Relaxed structures from a DFT study of Ge on Ga's site next to a vacancy of Ga in Ga2O3 (C2/m)

They can include metastable forms and reference structures, such as a clean host or a free molecule. Learned potentials proposed many of the starting structures, and made any amorphous part.

A periodic cell (Ga66GeO102, net moment 2 μB), relaxed in HSE06:
169
Lattice="-3.3664 -4.563 -11.2802 -1.3865 -12.168 5.6401 -10.8923 6.084 -5.6401" pbc="T T T"
Ga -13.566 -1.359 -15.287
O -13.131 -4.575 -13.491
O -13.149 -1.497 -13.497
O -13.036 1.513 -13.41
Ga -10.186 -3.051 -12.937
Ga -10.2 -0.003 -12.944
O -9.19 -4.564 -12.651
O -9.21 -1.52 -12.652
Ga -13.442 -3.052 -12.357
Ga -13.467 -6.106 -12.323
Ga -13.465 -0.045 -12.272
O -11.554 -6.087 -11.659
O -11.559 -3.036 -11.661
O -11.561 0.018 -11.656
O -5.289 -4.562 -11.481
O -13.59 -7.622 -10.922
O -7.468 -6.066 -10.918
O -13.61 -4.581 -10.924
O -7.468 -3.06 -10.921
O -13.605 -1.525 -10.906
Ga -11.726 -4.566 -10.251
Ga -11.781 -10.648 -10.226
Ga -11.723 -7.607 -10.247
Ga -5.626 -6.062 -10.162
Ga -5.627 -3.066 -10.164
Ga -11.708 -1.52 -10.228
Ga -11.714 1.531 -10.199
O -3.685 -5.938 -10.006
O -9.806 -7.606 -9.913
O -9.814 -4.559 -9.916
O -9.796 -1.516 -9.923
O -9.796 1.525 -9.925
Ga -8.822 -9.132 -9.623
Ga -8.825 -6.079 -9.631
Ga -8.819 -3.046 -9.627
Ga -8.804 0.005 -9.622
O -12.061 -12.163 -9.077
O -12.064 -9.13 -9.083
O -5.905 -7.599 -9.053
O -12.046 -6.084 -9.086
O -12.049 -3.039 -9.084
O -5.913 -1.53 -9.056
O -12.039 0.008 -9.071
O -12.005 3.086 -9.064
O -6.042 -4.563 -8.992
O -8.354 -12.166 -7.851
O -8.376 -6.083 -7.852
O -8.358 -9.13 -7.846
O -8.38 -3.024 -7.846
O -8.377 0.025 -7.841
Ga -5.434 -10.708 -7.294
Ga -11.579 -9.129 -7.318
Ga -5.438 -7.631 -7.283
Ga -11.574 -6.076 -7.322
Ga -5.462 -4.573 -7.275
Ga -11.582 -3.013 -7.312
Ga -5.452 -1.521 -7.284
Ga -11.583 0.07 -7.291
Ga -11.592 3.21 -7.271
O -4.483 -12.257 -7.016
O -10.601 -10.649 -7.011
O -4.466 -9.16 -6.996
O -10.605 -7.607 -7.007
O -4.457 -6.087 -7.017
O -10.609 -4.545 -7.005
O -4.462 -3.054 -7.015
O -10.616 -1.48 -7.017
O -10.627 1.618 -7.022
O -10.575 4.712 -6.915
Ga -8.675 -13.688 -6.688
Ga -8.679 -10.654 -6.686
Ga -8.68 -7.607 -6.695
Ga -8.686 -4.556 -6.696
Ga -8.702 -1.5 -6.687
Ga -8.719 1.552 -6.674
Ga -2.581 -3.015 -6.635
O -6.809 -13.705 -6.002
O -6.785 -10.665 -6.002
O -12.941 -9.141 -6.022
O -6.79 -7.611 -6.002
O -12.934 -6.097 -6.045
O -6.805 -4.559 -5.985
O -6.806 -1.515 -6.003
O -6.805 1.529 -6.007
O -8.843 -12.173 -5.273
O -8.841 -9.129 -5.277
O -8.843 -6.086 -5.295
O -8.857 -3.033 -5.278
O -2.706 -1.504 -5.258
O -8.863 0.02 -5.278
O -8.839 3.06 -5.279
O -2.713 -4.548 -5.235
Ga -6.929 -12.196 -4.606
Ga -6.945 -9.144 -4.593
Ga -13.066 -7.63 -4.645
Ga -6.962 -6.089 -4.585
Ga -6.968 -3.038 -4.586
Ga -6.968 0.009 -4.594
Ga -6.973 3.043 -4.592
O -5.072 -15.356 -4.365
O -5.021 -12.263 -4.259
O -5.032 -9.165 -4.263
O -11.185 -7.591 -4.265
O -5.039 -6.099 -4.276
O -11.19 -4.558 -4.263
O -5.043 -3.037 -4.273
O -11.182 -1.484 -4.284
O -5.047 0.005 -4.269
O -11.165 1.613 -4.264
Ga -4.055 -13.855 -4.009
Ga -4.065 -10.715 -3.989
Ga -10.195 -9.124 -3.996
Ga -4.065 -7.632 -3.968
Ga -10.186 -6.072 -4.005
Ga -4.074 -4.569 -3.958
Ga -10.21 -3.013 -3.997
Ga -4.068 -1.516 -3.963
Ga -10.214 0.064 -3.987
O -7.271 -10.67 -3.439
O -7.267 -7.62 -3.435
O -7.272 -4.561 -3.428
O -7.29 -1.515 -3.434
O -7.293 1.522 -3.429
O -9.605 -6.081 -2.288
O -3.642 -13.731 -2.216
O -3.609 -10.653 -2.209
O -9.735 -9.115 -2.224
O -3.599 -7.606 -2.197
O -3.602 -4.561 -2.194
O -9.743 -3.045 -2.228
O -3.584 -1.515 -2.197
O -3.587 1.519 -2.203
Ga -6.843 -10.65 -1.658
Ga -6.829 -7.599 -1.653
Ga -6.826 -1.513 -1.658
Ga -6.822 -4.566 -1.649
O -5.852 -12.17 -1.355
O -5.852 -9.129 -1.358
O -5.833 -6.086 -1.364
O -5.842 -3.039 -1.367
O -11.963 -4.707 -1.274
Ga -3.933 -12.176 -1.081
Ga -3.939 -9.125 -1.052
Ga -10.02 -7.579 -1.116
Ga -10.021 -4.583 -1.119
Ga -3.867 0.003 -1.055
Ga -3.921 -6.079 -1.03
Ga -3.925 -3.038 -1.034
O -2.042 -9.12 -0.374
O -8.18 -7.585 -0.359
O -2.037 -6.064 -0.356
O -8.179 -4.579 -0.362
O -2.057 -3.022 -0.358
Ge -0.001 0.001 0
O -10.359 -6.082 0.2
O -4.086 -10.662 0.376
O -4.088 -7.609 0.381
O -4.093 -4.558 0.379
Ga -2.183 -10.6 0.992
Ga -2.181 -4.539 1.043
Ga -2.205 -7.593 1.077
O -6.437 -9.124 1.372
O -6.457 -6.081 1.371
Ga -5.448 -10.641 1.663
Ga -5.462 -7.594 1.657
O -2.612 -12.158 2.129
O -2.499 -9.147 2.217
O -2.516 -6.07 2.211
Ga -2.082 -9.286 4.007

A periodic cell (Ga66GeO102, charge -2), relaxed in HSE06:
169
Lattice="-3.3664 -4.563 -11.2802 -1.3865 -12.168 5.6401 -10.8923 6.084 -5.6401" pbc="T T T"
Ga -13.585 1.518 -15.263
O -13.125 -4.554 -13.501
O -13.123 -1.514 -13.495
O -13.128 1.513 -13.483
Ga -10.191 -2.999 -12.942
Ga -10.193 0.094 -12.932
O -9.231 -4.521 -12.613
O -9.237 -1.459 -12.643
Ga -13.458 -6.088 -12.364
Ga -13.454 -3.034 -12.343
Ga -13.439 0.002 -12.316
O -11.594 -6.078 -11.711
O -11.561 -3.037 -11.663
O -5.375 -4.491 -11.629
O -11.541 0.006 -11.642
O -7.362 -6.08 -11.043
O -13.625 -7.588 -10.939
O -13.626 -4.568 -10.936
O -7.48 -3.05 -10.891
O -13.6 -1.52 -10.919
Ga -11.754 -7.61 -10.294
Ga -11.748 -4.551 -10.297
Ga -11.714 -10.609 -10.21
Ga -5.676 -6.078 -10.211
Ga -5.582 -3.049 -10.237
Ga -11.697 -1.548 -10.215
Ga -11.692 1.519 -10.246
O -9.792 -10.535 -9.893
O -3.698 -6.075 -9.912
O -9.783 -1.638 -9.893
O -9.776 1.459 -9.917
O -9.904 -7.487 -9.764
O -9.9 -4.687 -9.767
Ga -8.809 -8.947 -9.589
Ga -8.806 -3.229 -9.588
Ga -8.82 -0.094 -9.628
O -12.045 -12.13 -9.068
O -12.124 -9.1 -9.087
O -5.887 -7.621 -9.066
O -11.922 -6.08 -9.107
O -5.901 -4.55 -9.052
O -12.119 -3.06 -9.088
O -5.885 -1.513 -9.077
O -12.021 -0.024 -9.075
O -11.998 3.031 -9.097
Ge -10.2 -6.084 -8.46
O -8.355 -0.038 -7.852
O -8.379 -12.143 -7.845
O -8.281 -9.108 -7.832
O -8.479 -6.088 -7.813
O -8.276 -3.068 -7.833
Ga -5.467 -10.654 -7.313
Ga -11.594 -8.939 -7.332
Ga -5.447 -7.611 -7.299
Ga -5.443 -4.563 -7.29
Ga -11.591 -3.22 -7.331
Ga -5.429 -1.517 -7.297
Ga -11.571 -0.084 -7.295
Ga -11.574 2.995 -7.315
O -10.5 -7.481 -7.153
O -10.497 -4.681 -7.155
O -4.479 -12.177 -7.031
O -10.617 -10.53 -7.028
O -4.472 -9.137 -7.006
O -4.465 -6.091 -6.991
O -4.46 -3.047 -7.008
O -10.608 -1.632 -7.027
O -10.586 1.459 -7.023
O -10.597 4.529 -7.001
Ga -8.708 -13.687 -6.674
Ga -8.703 -10.62 -6.706
Ga -2.539 -3.034 -6.684
Ga -8.686 -1.559 -6.71
Ga -8.68 1.494 -6.694
Ga -8.652 -7.617 -6.623
Ga -8.646 -4.558 -6.626
O -6.807 -13.674 -6.018
O -6.8 -10.647 -6.001
O -12.92 -9.117 -6.029
O -6.774 -7.6 -5.984
O -6.775 -4.58 -5.981
O -6.786 -1.52 -6.001
O -6.795 1.519 -6.012
O -13.038 -6.088 -5.877
O -8.859 -12.173 -5.278
O -8.839 -9.131 -5.257
O -2.7 -4.577 -5.262
O -8.833 -3.046 -5.26
O -2.746 -1.592 -5.291
O -8.842 -0.012 -5.281
O -8.852 3.045 -5.268
O -8.806 -6.09 -5.209
Ga -6.961 -12.17 -4.604
Ga -6.946 -9.133 -4.577
Ga -13.106 -7.56 -4.632
Ga -6.942 -6.079 -4.556
Ga -6.947 -3.026 -4.568
Ga -6.953 0.007 -4.592
Ga -6.967 3.069 -4.585
O -5.047 -15.204 -4.272
O -5.043 -12.161 -4.289
O -5.036 -9.114 -4.274
O -11.169 -7.646 -4.307
O -11.176 -4.568 -4.311
O -5.051 -3.043 -4.271
O -11.173 -1.522 -4.286
O -5.051 0.035 -4.279
O -11.177 1.519 -4.276
O -5.029 -6.075 -4.249
Ga -4.065 -13.688 -3.99
Ga -4.06 -10.641 -3.981
Ga -10.209 -9.168 -3.978
Ga -4.041 -7.598 -3.967
Ga -10.228 -6.106 -4.021
Ga -4.043 -4.545 -3.96
Ga -10.211 -3.054 -3.995
Ga -4.069 -1.502 -4.012
Ga -10.195 0.002 -3.997
Ga -10.228 3.061 -3.994
O -7.278 -10.654 -3.425
O -7.275 -7.614 -3.419
O -7.28 -4.55 -3.415
O -7.266 -1.504 -3.414
O -7.29 1.543 -3.436
O -3.588 -1.508 -2.269
O -3.606 -13.701 -2.228
O -3.62 -10.63 -2.214
O -9.744 -9.148 -2.203
O -3.621 -7.593 -2.188
O -9.768 -6.101 -2.226
O -3.619 -4.542 -2.182
O -9.754 -3.054 -2.225
O -3.649 1.532 -2.183
Ga -6.806 -10.665 -1.646
Ga -6.838 -7.607 -1.643
Ga -6.822 -4.55 -1.644
Ga -6.806 -1.499 -1.619
O -5.81 -12.176 -1.368
O -5.857 -9.123 -1.363
O -5.86 -6.083 -1.354
O -11.982 -4.562 -1.369
O -5.858 -3.036 -1.329
Ga -3.832 -12.174 -1.069
Ga -10.087 -4.579 -1.072
Ga -3.936 -9.128 -1.026
Ga -10.08 -7.612 -1.048
Ga -3.941 -6.061 -1.026
Ga -3.92 -2.975 -1.008
Ga -3.927 -0.044 -1.008
O -2.032 -9.142 -0.386
O -8.192 -7.592 -0.359
O -2.037 -6.108 -0.372
O -8.201 -4.558 -0.379
O -1.996 -3.12 -0.378
O -4.145 -10.569 0.378
O -4.104 -7.581 0.372
O -10.248 -6.084 0.361
O -4.109 -4.546 0.386
Ga -2.221 -10.713 1.008
Ga -2.2 -7.628 1.026
Ga -2.205 -4.56 1.026
O -6.448 -9.064 1.383
Ga -5.459 -10.599 1.675
Ga -5.462 -7.52 1.655
O -2.522 -9.147 2.182
O -2.52 -6.095 2.188
O -2.553 -12.18 2.269
Ga -2.073 -12.187 4.012
Ga -2.099 -9.143 3.96

A periodic cell (Ga66GeO102, net moment 2 μB), relaxed in DD-r2SCAN (26.5% exact exchange):
169
Lattice="-3.3153 -4.5262 -11.2031 -1.3831 -12.0698 5.6015 -10.7797 6.0349 -5.6015" pbc="T T T"
Ga -13.407 -1.346 -15.179
O -12.976 -4.54 -13.398
O -12.993 -1.488 -13.404
O -12.886 1.501 -13.332
Ga -10.084 -0.006 -12.854
Ga -10.068 -3.03 -12.847
O -9.073 -4.529 -12.566
O -9.098 -1.51 -12.567
Ga -13.291 -3.029 -12.27
Ga -13.315 -6.057 -12.238
Ga -13.315 -0.045 -12.19
O -11.421 -6.038 -11.575
O -11.426 -3.013 -11.577
O -11.43 0.017 -11.574
O -5.221 -4.527 -11.41
O -13.445 -7.562 -10.851
O -13.464 -4.545 -10.852
O -7.38 -6.019 -10.847
O -7.379 -3.034 -10.85
O -13.46 -1.515 -10.835
Ga -11.665 -10.563 -10.153
Ga -11.595 -7.546 -10.175
Ga -11.598 -4.53 -10.18
Ga -11.582 -1.509 -10.16
Ga -5.558 -6.017 -10.095
Ga -5.558 -3.039 -10.097
Ga -11.587 1.516 -10.133
O -3.633 -5.889 -9.939
O -9.688 -1.504 -9.852
O -9.688 1.511 -9.855
O -9.698 -7.545 -9.842
O -9.705 -4.523 -9.845
Ga -8.72 -9.061 -9.557
Ga -8.719 -6.031 -9.564
Ga -8.713 -3.022 -9.562
Ga -8.698 0.004 -9.556
O -11.939 -12.068 -9.011
O -11.942 -9.054 -9.018
O -5.84 -7.539 -8.99
O -11.924 -6.035 -9.021
O -11.927 -3.015 -9.021
O -5.848 -1.517 -8.993
O -11.918 0.006 -9.01
O -11.886 3.057 -9.003
O -5.973 -4.527 -8.937
O -8.254 -12.069 -7.799
O -8.258 -9.057 -7.793
O -8.275 -6.035 -7.798
O -8.28 -3.001 -7.792
O -8.276 0.024 -7.787
Ga -11.46 -9.055 -7.266
Ga -11.456 -6.027 -7.269
Ga -11.466 -2.988 -7.262
Ga -5.373 -10.625 -7.244
Ga -5.377 -7.572 -7.233
Ga -5.402 -4.537 -7.229
Ga -5.393 -1.509 -7.234
Ga -11.466 0.07 -7.242
Ga -11.476 3.186 -7.224
O -4.427 -12.162 -6.97
O -10.486 -10.565 -6.964
O -4.409 -9.089 -6.95
O -10.49 -7.546 -6.958
O -4.401 -6.039 -6.974
O -10.495 -4.508 -6.957
O -4.405 -3.03 -6.972
O -10.502 -1.467 -6.971
O -10.513 1.606 -6.977
O -10.463 4.673 -6.866
Ga -8.579 -13.579 -6.642
Ga -8.583 -10.569 -6.64
Ga -8.584 -7.546 -6.648
Ga -8.591 -4.52 -6.649
Ga -2.543 -2.99 -6.592
Ga -8.607 -1.49 -6.641
Ga -8.623 1.537 -6.628
O -6.73 -13.596 -5.956
O -6.707 -10.58 -5.957
O -12.807 -9.069 -5.979
O -6.713 -7.551 -5.957
O -12.798 -6.048 -5.992
O -6.73 -1.504 -5.958
O -6.729 1.515 -5.962
O -6.727 -4.524 -5.943
O -8.752 -6.037 -5.259
O -8.751 -12.076 -5.24
O -8.75 -9.057 -5.244
O -2.682 -4.513 -5.21
O -8.766 -3.01 -5.245
O -2.673 -1.492 -5.224
O -8.772 0.019 -5.245
O -8.75 3.035 -5.246
Ga -6.856 -12.098 -4.575
Ga -6.873 -9.072 -4.562
Ga -12.937 -7.571 -4.61
Ga -6.889 -6.041 -4.554
Ga -6.895 -3.015 -4.555
Ga -6.896 0.007 -4.562
Ga -6.9 3.017 -4.56
O -5.017 -15.234 -4.336
O -11.07 -1.472 -4.252
O -4.966 -12.167 -4.226
O -4.978 -9.094 -4.231
O -11.074 -7.531 -4.23
O -4.985 -6.053 -4.245
O -11.079 -4.522 -4.228
O -4.99 -3.016 -4.244
O -4.994 0.003 -4.238
O -11.053 1.601 -4.232
Ga -4.004 -13.747 -3.978
Ga -4.013 -10.632 -3.96
Ga -10.086 -9.052 -3.968
Ga -10.078 -6.024 -3.973
Ga -10.102 -2.989 -3.969
Ga -10.106 0.064 -3.958
Ga -4.014 -7.573 -3.94
Ga -4.023 -4.534 -3.933
Ga -4.019 -1.506 -3.936
O -7.204 -10.585 -3.415
O -7.2 -7.561 -3.41
O -7.204 -4.526 -3.404
O -7.221 -1.504 -3.409
O -7.225 1.508 -3.403
O -9.507 -6.034 -2.265
O -3.594 -13.618 -2.199
O -3.561 -10.568 -2.192
O -9.631 -9.044 -2.209
O -3.553 -7.546 -2.181
O -3.555 -4.526 -2.181
O -9.639 -3.022 -2.212
O -3.538 -1.507 -2.185
O -3.54 1.507 -2.191
Ga -6.781 -10.565 -1.646
Ga -6.766 -7.539 -1.641
Ga -6.761 -4.531 -1.638
Ga -6.76 -1.501 -1.645
O -5.774 -6.038 -1.357
O -5.782 -3.016 -1.36
O -5.792 -12.072 -1.348
O -5.791 -9.057 -1.35
O -11.846 -4.672 -1.263
Ga -3.893 -12.077 -1.069
Ga -9.921 -7.523 -1.105
Ga -9.922 -4.544 -1.107
Ga -3.898 -9.052 -1.043
Ga -3.881 -6.031 -1.023
Ga -3.885 -3.015 -1.027
Ga -3.814 0.002 -1.049
O -2.019 -9.046 -0.367
O -8.1 -7.527 -0.352
O -2.015 -6.016 -0.35
O -8.1 -4.542 -0.356
O -2.034 -2.999 -0.351
Ge -0.001 0 0
O -10.259 -6.035 0.208
O -4.049 -10.578 0.372
O -4.054 -7.548 0.375
O -4.058 -4.523 0.373
Ga -2.165 -10.516 0.988
Ga -2.164 -4.504 1.036
Ga -2.188 -7.532 1.067
O -6.382 -9.051 1.364
O -6.407 -6.032 1.364
Ga -5.411 -7.532 1.645
Ga -5.395 -10.555 1.652
O -2.593 -12.062 2.13
O -2.487 -9.074 2.202
O -2.503 -6.021 2.196
Ga -2.073 -9.215 3.977

A periodic cell (Ga66GeO102, charge -2), relaxed in DD-r2SCAN (26.5% exact exchange):
169
Lattice="-3.3153 -4.5262 -11.2031 -1.3831 -12.0698 5.6015 -10.7797 6.0349 -5.6015" pbc="T T T"
Ga -13.427 1.505 -15.159
O -12.97 -4.518 -13.409
O -12.968 -1.503 -13.404
O -12.973 1.499 -13.393
Ga -10.078 -2.973 -12.853
Ga -10.079 0.096 -12.844
O -9.126 -1.445 -12.559
O -9.119 -4.482 -12.531
Ga -13.31 -6.04 -12.28
Ga -13.303 -3.01 -12.259
Ga -13.288 0.001 -12.232
O -11.462 -6.03 -11.624
O -11.429 -3.014 -11.579
O -11.409 0.003 -11.559
O -5.305 -4.458 -11.546
O -7.284 -6.03 -10.963
O -13.482 -7.527 -10.869
O -13.482 -4.532 -10.866
O -7.392 -3.023 -10.82
O -13.454 -1.509 -10.848
Ga -11.63 -7.548 -10.223
Ga -11.624 -4.515 -10.226
Ga -5.513 -3.023 -10.166
Ga -11.565 1.506 -10.175
Ga -11.586 -10.524 -10.141
Ga -5.609 -6.03 -10.139
Ga -11.569 -1.536 -10.146
O -9.683 -10.448 -9.822
O -3.651 -6.027 -9.843
O -9.674 -1.629 -9.822
O -9.669 1.445 -9.846
O -9.795 -7.425 -9.694
O -9.791 -4.651 -9.697
Ga -8.716 -0.096 -9.561
Ga -8.702 -8.871 -9.524
Ga -8.699 -3.208 -9.523
O -11.921 -12.033 -9.006
O -12 -9.026 -9.025
O -5.823 -7.562 -9.002
O -11.802 -6.031 -9.042
O -5.836 -4.512 -8.989
O -11.995 -3.036 -9.026
O -5.822 -1.499 -9.012
O -11.899 -0.025 -9.013
O -11.878 3.006 -9.034
Ge -10.089 -6.035 -8.402
O -8.279 -12.045 -7.791
O -8.183 -9.034 -7.778
O -8.376 -6.039 -7.762
O -8.178 -3.044 -7.779
O -8.256 -0.037 -7.798
Ga -5.409 -10.569 -7.263
Ga -11.478 -8.862 -7.281
Ga -11.476 -3.199 -7.28
Ga -11.46 2.97 -7.265
Ga -5.387 -7.55 -7.248
Ga -5.382 -4.527 -7.24
Ga -5.368 -1.505 -7.246
Ga -11.454 -0.086 -7.245
O -10.387 -7.419 -7.107
O -10.383 -4.645 -7.11
O -4.424 -12.08 -6.986
O -10.504 -10.441 -6.981
O -4.415 -9.065 -6.96
O -4.403 -3.023 -6.961
O -10.494 -1.622 -6.981
O -10.474 1.447 -6.976
O -10.483 4.491 -6.956
O -4.408 -6.042 -6.945
Ga -8.609 -10.534 -6.657
Ga -8.591 -1.546 -6.662
Ga -8.612 -13.576 -6.629
Ga -8.554 -7.554 -6.578
Ga -8.548 -4.522 -6.58
Ga -2.502 -3.012 -6.638
Ga -8.585 1.483 -6.647
O -6.731 -13.564 -5.972
O -6.723 -10.561 -5.955
O -12.786 -9.047 -5.984
O -6.708 -1.508 -5.955
O -6.718 1.507 -5.967
O -6.696 -7.538 -5.938
O -6.696 -4.542 -5.935
O -12.893 -6.04 -5.84
O -2.71 -1.577 -5.258
O -8.769 -12.072 -5.245
O -8.749 -9.056 -5.224
O -8.715 -6.04 -5.179
O -2.667 -4.541 -5.231
O -8.741 -3.022 -5.228
O -8.752 -0.014 -5.248
O -8.762 3.019 -5.235
Ga -6.889 -12.071 -4.572
Ga -12.974 -7.501 -4.602
Ga -6.881 0.006 -4.559
Ga -6.894 3.043 -4.555
Ga -6.874 -9.059 -4.545
Ga -6.868 -6.03 -4.524
Ga -6.873 -3.001 -4.535
O -4.99 -12.062 -4.257
O -11.058 -7.588 -4.272
O -11.065 -4.53 -4.277
O -11.063 -1.51 -4.254
O -4.995 -15.082 -4.241
O -4.983 -9.04 -4.242
O -4.974 -6.025 -4.217
O -4.996 -3.016 -4.238
O -4.996 0.035 -4.246
O -11.066 1.506 -4.245
Ga -4.016 -13.578 -3.963
Ga -4.011 -10.554 -3.954
Ga -10.1 -9.097 -3.95
Ga -10.121 -6.058 -3.995
Ga -10.102 -3.029 -3.968
Ga -4.015 -1.488 -3.982
Ga -10.087 0.002 -3.969
Ga -10.121 3.036 -3.968
Ga -3.989 -7.536 -3.94
Ga -3.991 -4.507 -3.932
O -7.21 -10.567 -3.399
O -7.208 -7.552 -3.394
O -7.212 -4.514 -3.391
O -7.199 -1.492 -3.388
O -7.223 1.53 -3.412
O -3.562 -13.593 -2.213
O -3.575 -10.543 -2.2
O -9.639 -9.074 -2.188
O -3.574 -7.531 -2.174
O -9.664 -6.052 -2.213
O -3.572 -4.505 -2.167
O -9.651 -3.03 -2.21
O -3.542 -1.496 -2.249
O -3.601 1.52 -2.168
Ga -6.741 -10.58 -1.633
Ga -6.775 -7.545 -1.631
Ga -6.76 -4.515 -1.633
Ga -6.741 -1.486 -1.606
O -5.747 -12.078 -1.36
O -5.796 -9.049 -1.356
O -11.867 -4.528 -1.363
O -5.799 -6.034 -1.347
O -5.798 -3.013 -1.324
Ga -3.789 -12.075 -1.063
Ga -9.989 -4.543 -1.065
Ga -3.895 -9.054 -1.02
Ga -9.981 -7.55 -1.042
Ga -3.9 -6.012 -1.019
Ga -3.882 -2.952 -0.997
Ga -3.889 -0.043 -0.998
O -2.01 -9.067 -0.379
O -8.111 -7.53 -0.353
O -2.015 -6.058 -0.365
O -8.121 -4.522 -0.373
O -1.977 -3.09 -0.369
O -4.106 -10.488 0.37
O -4.068 -7.521 0.366
O -10.154 -6.036 0.355
O -4.072 -4.511 0.38
Ga -2.201 -10.626 0.998
Ga -2.183 -7.567 1.02
Ga -2.187 -4.525 1.021
O -6.389 -8.991 1.376
Ga -5.408 -7.458 1.644
Ga -5.402 -10.514 1.664
O -2.511 -9.074 2.168
O -2.509 -6.047 2.175
O -2.541 -12.082 2.25
Ga -2.092 -9.072 3.933
Ga -2.067 -12.091 3.983

A periodic cell (Ga66GeO102, net moment 2 μB), relaxed in r2SCAN:
169
Lattice="-3.3555 -4.5596 -11.2827 -1.3864 -12.1589 5.6413 -10.8701 6.0794 -5.6413" pbc="T T T"
Ga -13.528 -1.359 -15.286
O -13.085 -4.572 -13.493
O -13.101 -1.498 -13.501
O -12.998 1.511 -13.425
Ga -10.165 -3.05 -12.942
Ga -10.179 -0.004 -12.95
O -9.163 -4.561 -12.658
O -9.186 -1.52 -12.659
Ga -13.411 -3.048 -12.358
Ga -13.435 -6.1 -12.327
Ga -13.433 -0.037 -12.288
O -11.525 -6.083 -11.655
O -11.529 -3.035 -11.657
O -11.532 0.02 -11.656
O -5.277 -4.56 -11.486
O -13.564 -7.62 -10.932
O -7.453 -6.063 -10.926
O -13.584 -4.578 -10.931
O -7.453 -3.057 -10.928
O -13.578 -1.524 -10.917
Ga -11.702 -4.564 -10.251
Ga -11.761 -10.641 -10.224
Ga -11.697 -7.603 -10.248
Ga -5.615 -6.061 -10.162
Ga -5.616 -3.061 -10.164
Ga -11.687 -1.52 -10.231
Ga -11.691 1.53 -10.204
O -3.672 -5.932 -9.997
O -9.785 -7.602 -9.91
O -9.795 -4.558 -9.913
O -9.778 -1.516 -9.922
O -9.776 1.521 -9.923
Ga -8.797 -9.128 -9.622
Ga -8.8 -6.075 -9.63
Ga -8.796 -3.044 -9.627
Ga -8.779 0.003 -9.622
O -12.051 -12.157 -9.079
O -12.054 -9.122 -9.083
O -5.908 -7.597 -9.054
O -12.038 -6.081 -9.087
O -12.041 -3.038 -9.084
O -5.915 -1.527 -9.056
O -12.03 0.007 -9.075
O -11.998 3.081 -9.066
O -6.042 -4.56 -8.997
O -8.317 -12.159 -7.853
O -8.34 -6.081 -7.853
O -8.32 -9.125 -7.848
O -8.346 -3.023 -7.848
O -8.341 0.023 -7.843
Ga -5.425 -10.703 -7.298
Ga -11.56 -9.123 -7.32
Ga -5.43 -7.628 -7.287
Ga -11.554 -6.073 -7.324
Ga -5.452 -4.57 -7.281
Ga -11.565 -3.012 -7.314
Ga -5.444 -1.519 -7.286
Ga -11.564 0.069 -7.297
Ga -11.574 3.206 -7.277
O -4.47 -12.251 -7.021
O -10.574 -10.642 -7.017
O -4.453 -9.156 -7.002
O -10.579 -7.603 -7.011
O -4.446 -6.084 -7.026
O -10.584 -4.543 -7.01
O -4.449 -3.051 -7.023
O -10.592 -1.48 -7.023
O -10.603 1.616 -7.029
O -10.554 4.709 -6.928
Ga -8.656 -13.679 -6.688
Ga -8.657 -10.647 -6.688
Ga -8.66 -7.603 -6.696
Ga -8.666 -4.554 -6.697
Ga -8.683 -1.502 -6.689
Ga -8.699 1.547 -6.677
Ga -2.568 -3.022 -6.649
O -6.789 -13.698 -5.994
O -6.766 -10.658 -5.997
O -12.912 -9.137 -6.017
O -6.773 -7.607 -5.997
O -12.904 -6.093 -6.037
O -6.786 -4.557 -5.982
O -6.789 -1.515 -5.998
O -6.787 1.526 -6.002
O -8.826 -12.166 -5.279
O -8.825 -9.124 -5.284
O -8.827 -6.082 -5.3
O -8.841 -3.032 -5.285
O -2.702 -1.502 -5.264
O -8.848 0.019 -5.285
O -8.824 3.059 -5.288
O -2.71 -4.546 -5.245
Ga -6.915 -12.186 -4.605
Ga -6.931 -9.138 -4.593
Ga -13.046 -7.617 -4.633
Ga -6.948 -6.085 -4.585
Ga -6.954 -3.037 -4.586
Ga -6.956 0.008 -4.594
Ga -6.958 3.04 -4.593
O -5.059 -15.348 -4.354
O -5.01 -12.255 -4.253
O -5.021 -9.159 -4.258
O -11.164 -7.588 -4.259
O -5.029 -6.096 -4.272
O -11.167 -4.555 -4.256
O -5.034 -3.036 -4.271
O -11.16 -1.484 -4.279
O -5.039 0.003 -4.264
O -11.144 1.612 -4.26
Ga -4.039 -13.845 -4.005
Ga -4.05 -10.708 -3.985
Ga -10.17 -9.12 -3.995
Ga -4.049 -7.627 -3.968
Ga -10.161 -6.069 -4.001
Ga -4.059 -4.566 -3.958
Ga -10.183 -3.011 -3.995
Ga -4.054 -1.516 -3.962
Ga -10.189 0.064 -3.984
O -7.272 -10.662 -3.439
O -7.268 -7.616 -3.434
O -7.273 -4.558 -3.428
O -7.293 -1.515 -3.434
O -7.296 1.52 -3.429
O -9.571 -6.079 -2.285
O -3.616 -13.72 -2.216
O -3.583 -10.646 -2.207
O -9.698 -9.113 -2.226
O -3.572 -7.601 -2.198
O -3.575 -4.558 -2.195
O -9.705 -3.042 -2.228
O -3.559 -1.517 -2.198
O -3.562 1.518 -2.203
Ga -6.834 -10.642 -1.66
Ga -6.818 -7.595 -1.655
Ga -6.813 -4.564 -1.652
Ga -6.816 -1.512 -1.66
O -5.838 -12.161 -1.359
O -5.836 -9.123 -1.36
O -5.819 -6.082 -1.369
O -5.828 -3.037 -1.372
O -11.941 -4.707 -1.285
Ga -3.923 -12.169 -1.077
Ga -3.927 -9.119 -1.051
Ga -9.997 -7.578 -1.117
Ga -9.998 -4.578 -1.12
Ga -3.852 0.002 -1.058
Ga -3.911 -6.075 -1.031
Ga -3.916 -3.037 -1.034
O -2.035 -9.115 -0.365
O -8.161 -7.582 -0.353
O -2.03 -6.061 -0.35
O -8.161 -4.577 -0.356
O -2.049 -3.019 -0.35
Ge -0.001 0 0
O -10.337 -6.079 0.204
O -4.082 -10.66 0.374
O -4.084 -7.604 0.375
O -4.089 -4.556 0.373
Ga -2.181 -10.602 1.006
Ga -2.179 -4.539 1.045
Ga -2.202 -7.591 1.076
O -6.428 -9.119 1.378
O -6.451 -6.078 1.376
Ga -5.435 -10.635 1.668
Ga -5.448 -7.589 1.66
O -2.615 -12.15 2.143
O -2.513 -9.141 2.219
O -2.529 -6.067 2.211
Ga -2.085 -9.28 4.005
